Relaxed crystal structures

Zn8Ga15SbO32 (R-3m), relaxed in r2SCANh:
{"group": "R-3m", "cell": {"a": 11.789, "c": 14.608}, "sites": [["Zn", "6c", 0, 0, 0.1217], ["Zn", "18h", 0.165, 0.835, 0.2078], ["Ga", "9d", 0.5, 0, 0.5], ["Ga", "18f", 0.2498, 0, 0], ["Ga", "18h", 0.0841, 0.9159, 0.6733], ["Sb", "3b", 0, 0, 0.5], ["O", "6c", 0, 0, 0.2572], ["O", "18h", 0.0814, 0.9186, 0.3982], ["O", "18h", 0.0912, 0.9088, 0.9218], ["O", "18h", 0.1657, 0.8343, 0.5959], ["O", "36i", 0.0173, 0.2605, 0.7484]]}

Zn8Ga15WO32 (R-3m), relaxed in r2SCANh:
{"group": "R-3m", "cell": {"a": 11.75, "c": 14.538}, "sites": [["Zn", "6c", 0, 0, 0.1228], ["Zn", "18h", 0.1666, 0.8334, 0.4594], ["Ga", "9d", 0.5, 0, 0.5], ["Ga", "18f", 0.2501, 0, 0], ["Ga", "18h", 0.0837, 0.9163, 0.6712], ["W", "3b", 0, 0, 0.5], ["O", "6c", 0, 0, 0.2581], ["O", "18h", 0.0775, 0.9225, 0.4044], ["O", "18h", 0.0913, 0.9087, 0.9213], ["O", "18h", 0.166, 0.834, 0.5959], ["O", "36i", 0.0159, 0.2592, 0.7477]]}

Zn8Ga15WO32 (R-3m), relaxed in PBEsol:
{"group": "R-3m", "cell": {"a": 11.81, "c": 14.605}, "sites": [["Zn", "6c", 0, 0, 0.1232], ["Zn", "18h", 0.1666, 0.8334, 0.2067], ["Ga", "9d", 0.5, 0, 0.5], ["Ga", "18f", 0.2499, 0, 0], ["Ga", "18h", 0.0839, 0.9161, 0.6712], ["W", "3b", 0, 0, 0.5], ["O", "6c", 0, 0, 0.2587], ["O", "18h", 0.0768, 0.9232, 0.4072], ["O", "18h", 0.0911, 0.9089, 0.9209], ["O", "18h", 0.166, 0.834, 0.5956], ["O", "36i", 0.015, 0.2587, 0.7475]]}

Zn8Ga15ZrO32 (R-3m), relaxed in r2SCANh:
{"group": "R-3m", "cell": {"a": 11.812, "c": 14.576}, "sites": [["Zn", "6c", 0, 0, 0.1235], ["Zn", "18h", 0.1645, 0.8355, 0.2066], ["Ga", "9d", 0.5, 0, 0.5], ["Ga", "18f", 0.2494, 0, 0], ["Ga", "18h", 0.0845, 0.9155, 0.6718], ["Zr", "3b", 0, 0, 0.5], ["O", "6c", 0, 0, 0.2613], ["O", "18h", 0.0782, 0.9218, 0.4078], ["O", "18h", 0.0913, 0.9087, 0.9208], ["O", "18h", 0.1658, 0.8342, 0.5964], ["O", "36i", 0.0162, 0.259, 0.7472]]}

Zn8Ga15ZrO32 (R-3m), relaxed in PBEsol:
{"group": "R-3m", "cell": {"a": 11.862, "c": 14.619}, "sites": [["Zn", "6c", 0, 0, 0.1237], ["Zn", "18h", 0.1644, 0.8356, 0.2067], ["Ga", "9d", 0.5, 0, 0.5], ["Ga", "18f", 0.2493, 0, 0], ["Ga", "18h", 0.0845, 0.9155, 0.6713], ["Zr", "3b", 0, 0, 0.5], ["O", "6c", 0, 0, 0.2615], ["O", "18h", 0.0784, 0.9216, 0.4088], ["O", "18h", 0.091, 0.909, 0.9206], ["O", "18h", 0.1659, 0.8341, 0.5958], ["O", "36i", 0.0156, 0.2586, 0.7472]]}

Zn8InGa15O32 (R-3m), relaxed in r2SCANh:
{"group": "R-3m", "cell": {"a": 11.771, "c": 14.51}, "sites": [["Zn", "6c", 0, 0, 0.3769], ["Zn", "18h", 0.1655, 0.8345, 0.7079], ["In", "3a", 0, 0, 0], ["Ga", "9e", 0.5, 0, 0], ["Ga", "18g", 0.2499, 0, 0.5], ["Ga", "18h", 0.0837, 0.9163, 0.1704], ["O", "6c", 0, 0, 0.241], ["O", "18h", 0.0792, 0.9208, 0.9042], ["O", "18h", 0.0912, 0.9088, 0.4212], ["O", "18h", 0.1662, 0.8338, 0.0955], ["O", "36i", 0.0166, 0.2593, 0.2474]]}

Zn8ScGa15O32 (R-3m), relaxed in r2SCANh:
{"group": "R-3m", "cell": {"a": 11.765, "c": 14.462}, "sites": [["Zn", "6c", 0, 0, 0.3762], ["Zn", "18h", 0.1657, 0.8343, 0.7084], ["Sc", "3a", 0, 0, 0], ["Ga", "9e", 0.5, 0, 0], ["Ga", "18g", 0.2499, 0, 0.5], ["Ga", "18h", 0.0837, 0.9163, 0.1691], ["O", "6c", 0, 0, 0.2397], ["O", "18h", 0.0781, 0.9219, 0.9072], ["O", "18h", 0.0911, 0.9089, 0.421], ["O", "18h", 0.1664, 0.8336, 0.0953], ["O", "36i", 0.0165, 0.2589, 0.247]]}

Zn8Ga15RuO32 (R-3m), relaxed in r2SCANh:
{"group": "R-3m", "cell": {"a": 11.75, "c": 14.452}, "sites": [["Zn", "6c", 0, 0, 0.124], ["Zn", "18h", 0.1665, 0.8335, 0.2075], ["Ga", "9d", 0.5, 0, 0.5], ["Ga", "18f", 0.2501, 0, 0], ["Ga", "18h", 0.0835, 0.9165, 0.6688], ["Ru", "3b", 0, 0, 0.5], ["O", "6c", 0, 0, 0.26], ["O", "18h", 0.0769, 0.9231, 0.4084], ["O", "18h", 0.0912, 0.9088, 0.9209], ["O", "18h", 0.1664, 0.8336, 0.5955], ["O", "36i", 0.0158, 0.2585, 0.7468]]}

Zn8Ga15TiO32 (R-3m), relaxed in r2SCANh:
{"group": "R-3m", "cell": {"a": 11.763, "c": 14.409}, "sites": [["Zn", "6c", 0, 0, 0.1246], ["Zn", "18h", 0.1657, 0.8343, 0.2085], ["Ga", "9d", 0.5, 0, 0.5], ["Ga", "18f", 0.2498, 0, 0], ["Ga", "18h", 0.0835, 0.9165, 0.6676], ["Ti", "3b", 0, 0, 0.5], ["O", "6c", 0, 0, 0.2616], ["O", "18h", 0.0774, 0.9226, 0.4103], ["O", "18h", 0.0911, 0.9089, 0.9207], ["O", "18h", 0.1666, 0.8334, 0.5951], ["O", "36i", 0.0163, 0.2584, 0.7464]]}

Zn8Ga15BO32 (R-3m), relaxed in r2SCANh:
{"group": "R-3m", "cell": {"a": 11.691, "c": 14.223}, "sites": [["Zn", "6c", 0, 0, 0.1275], ["Zn", "18h", 0.1643, 0.8357, 0.4575], ["Ga", "9d", 0.5, 0, 0.5], ["Ga", "18f", 0.2503, 0, 0], ["Ga", "18h", 0.0826, 0.9174, 0.6614], ["B", "3b", 0, 0, 0.5], ["O", "6c", 0, 0, 0.265], ["O", "18h", 0.0698, 0.9302, 0.4243], ["O", "18h", 0.0911, 0.9089, 0.9199], ["O", "18h", 0.1662, 0.8338, 0.0724], ["O", "36i", 0.0139, 0.2557, 0.7444]]}
